Relaxed structures: I41/amd Sn(100) on I-42m Cu2ZnGeSe4(001)

5 cells of Sn(100) on 3 of Cu2ZnGeSe4(001), with [010] along [100]; the film is strained by +4.8% and −4.7% in the plane and +0.5% along its normal. The learned potential PET-MAD placed the film on the substrate, for up to three pairs of terminations. DFT then relaxed up to 6 Å on each side of the interface, with the rest of the substrate held and the rest of the film rigid, and the same atoms of each slab alone.

The interface (Cu24Ge12Se48Sn40Zn12), relaxed in r2SCAN+rVV10:
136
Lattice="5.5615 0 0 0 16.6845 0 0 0 46.08" pbc="T T F"
Cu 2.776 0.016 7.132
Cu 2.776 5.577 7.132
Cu 2.776 11.139 7.132
Se 4.402 1.509 7.321
Se 1.171 4.062 7.321
Se 4.402 7.07 7.321
Se 1.171 9.623 7.321
Se 4.402 12.632 7.321
Se 1.171 15.185 7.321
Zn 2.779 2.779 8.733
Zn 2.779 8.341 8.733
Zn 2.779 13.902 8.733
Ge 5.56 -0.002 8.793
Ge 5.56 5.56 8.793
Ge 5.56 11.121 8.793
Se 1.375 1.36 10.23
Se 4.185 4.201 10.23
Se 1.375 6.921 10.23
Se 4.185 9.762 10.23
Se 1.375 12.483 10.23
Se 4.185 15.324 10.23
Cu 2.781 0 11.572
Cu 0 2.781 11.572
Cu 2.781 5.561 11.572
Cu 0 8.342 11.572
Cu 2.781 11.123 11.572
Cu 0 13.904 11.572
Se 4.144 1.417 12.917
Se 1.417 4.144 12.917
Se 4.144 6.979 12.917
Se 1.417 9.706 12.917
Se 4.144 12.54 12.917
Se 1.417 15.267 12.917
Zn 0 0 14.356
Ge 2.781 2.781 14.356
Zn 0 5.561 14.356
Ge 2.781 8.342 14.356
Zn 0 11.123 14.356
Ge 2.781 13.904 14.356
Se 1.417 1.417 15.796
Se 4.144 4.144 15.796
Se 1.417 6.979 15.796
Se 4.144 9.706 15.796
Se 1.417 12.54 15.796
Se 4.144 15.267 15.796
Cu 2.781 0 17.14
Cu 0 2.781 17.14
Cu 2.781 5.561 17.14
Cu 0 8.342 17.14
Cu 2.781 11.123 17.14
Cu 0 13.904 17.14
Se 4.198 1.363 18.485
Se 1.363 4.198 18.485
Se 4.198 6.925 18.485
Se 1.363 9.759 18.485
Se 4.198 12.486 18.485
Se 1.363 15.321 18.485
Ge 0 0 19.924
Zn 2.781 2.781 19.924
Ge 0 5.561 19.924
Zn 2.781 8.342 19.924
Ge 0 11.123 19.924
Zn 2.781 13.904 19.924
Se 1.363 1.363 21.364
Se 4.198 4.198 21.364
Se 1.363 6.925 21.364
Se 4.198 9.759 21.364
Se 1.363 12.486 21.364
Se 4.198 15.321 21.364
Cu 5.549 2.772 22.706
Cu 2.787 5.567 22.712
Cu 0.019 8.36 22.715
Cu 2.785 11.128 22.709
Cu 0.002 13.904 22.712
Cu 2.78 16.683 22.699
Se 4.127 1.416 24.046
Se 1.396 4.153 24.029
Se 4.162 6.983 24.041
Se 1.417 15.277 24.045
Se 1.419 9.731 24.068
Se 4.156 12.535 24.056
Zn 0.006 0.024 25.492
Ge 2.732 2.772 25.477
Zn 0 5.562 25.507
Ge 2.81 8.36 25.488
Zn 5.557 11.127 25.543
Ge 2.802 13.926 25.476
Se 4.037 4.199 26.909
Se 1.524 6.896 26.92
Se 1.49 12.547 26.937
Se 4.077 15.354 26.923
Se 1.431 1.389 26.954
Se 4.11 9.745 26.977
Cu 5.396 2.732 28.225
Cu 0.051 8.276 28.182
Cu 0.099 14.066 28.213
Sn 4.079 1.089 29.933
Sn 1.305 16.154 29.878
Sn 4.165 4.518 30.039
Sn 1.28 6.186 29.992
Sn 1.406 9.638 29.985
Sn 4.108 11.198 30.022
Sn 1.577 2.897 30.14
Sn 3.913 7.75 30.08
Sn 1.384 12.773 30.133
Sn 3.934 14.534 30.152
Sn 4.121 1.26 32.904
Sn 1.299 9.454 32.927
Sn 1.316 16.118 32.894
Sn 1.303 2.787 33.02
Sn 4.127 4.579 33.017
Sn 1.314 6.121 32.991
Sn 4.117 7.931 32.981
Sn 4.092 11.283 32.986
Sn 4.135 14.591 33.049
Sn 1.282 12.822 33.052
Sn 4.1 1.016 35.95
Sn 1.321 3.015 35.949
Sn 4.1 4.353 35.95
Sn 1.321 6.352 35.949
Sn 4.1 7.69 35.95
Sn 1.321 9.689 35.949
Sn 4.1 11.027 35.95
Sn 1.321 13.026 35.949
Sn 4.1 14.364 35.95
Sn 1.321 16.363 35.949
Sn 4.104 1.261 38.923
Sn 1.325 2.775 38.921
Sn 4.104 4.598 38.923
Sn 1.325 6.112 38.921
Sn 4.104 7.935 38.923
Sn 1.325 9.449 38.921
Sn 4.104 11.272 38.923
Sn 1.325 12.785 38.921
Sn 4.104 14.609 38.923
Sn 1.325 16.122 38.921

The strained slab of I41/amd Sn(100) alone (Sn40), relaxed in r2SCAN+rVV10:
40
Lattice="5.5615 0 0 0 16.6845 0 0 0 22.4" pbc="T T F"
Sn 4.098 1.13 6.797
Sn 1.317 2.942 6.796
Sn 4.098 4.467 6.798
Sn 1.317 6.279 6.797
Sn 4.098 7.804 6.799
Sn 1.317 9.615 6.797
Sn 4.098 11.14 6.798
Sn 1.317 12.952 6.796
Sn 4.098 14.478 6.798
Sn 1.317 16.29 6.796
Sn 4.099 1.301 9.726
Sn 1.317 2.768 9.724
Sn 4.099 4.638 9.726
Sn 1.317 6.105 9.724
Sn 4.099 7.975 9.726
Sn 1.317 9.442 9.724
Sn 4.099 11.312 9.726
Sn 1.317 12.779 9.724
Sn 4.099 14.649 9.726
Sn 1.317 16.116 9.724
Sn 4.097 1.032 12.678
Sn 1.318 3.031 12.677
Sn 4.097 4.369 12.678
Sn 1.318 6.368 12.677
Sn 4.097 7.706 12.678
Sn 1.318 9.705 12.677
Sn 4.097 11.043 12.678
Sn 1.318 13.042 12.677
Sn 4.097 14.379 12.678
Sn 1.318 16.379 12.677
Sn 1.322 2.791 15.649
Sn 1.322 6.128 15.649
Sn 1.322 9.464 15.649
Sn 1.322 12.801 15.649
Sn 1.322 16.138 15.649
Sn 4.101 1.277 15.651
Sn 4.101 4.614 15.651
Sn 4.101 7.951 15.651
Sn 4.101 11.288 15.651
Sn 4.101 14.625 15.651
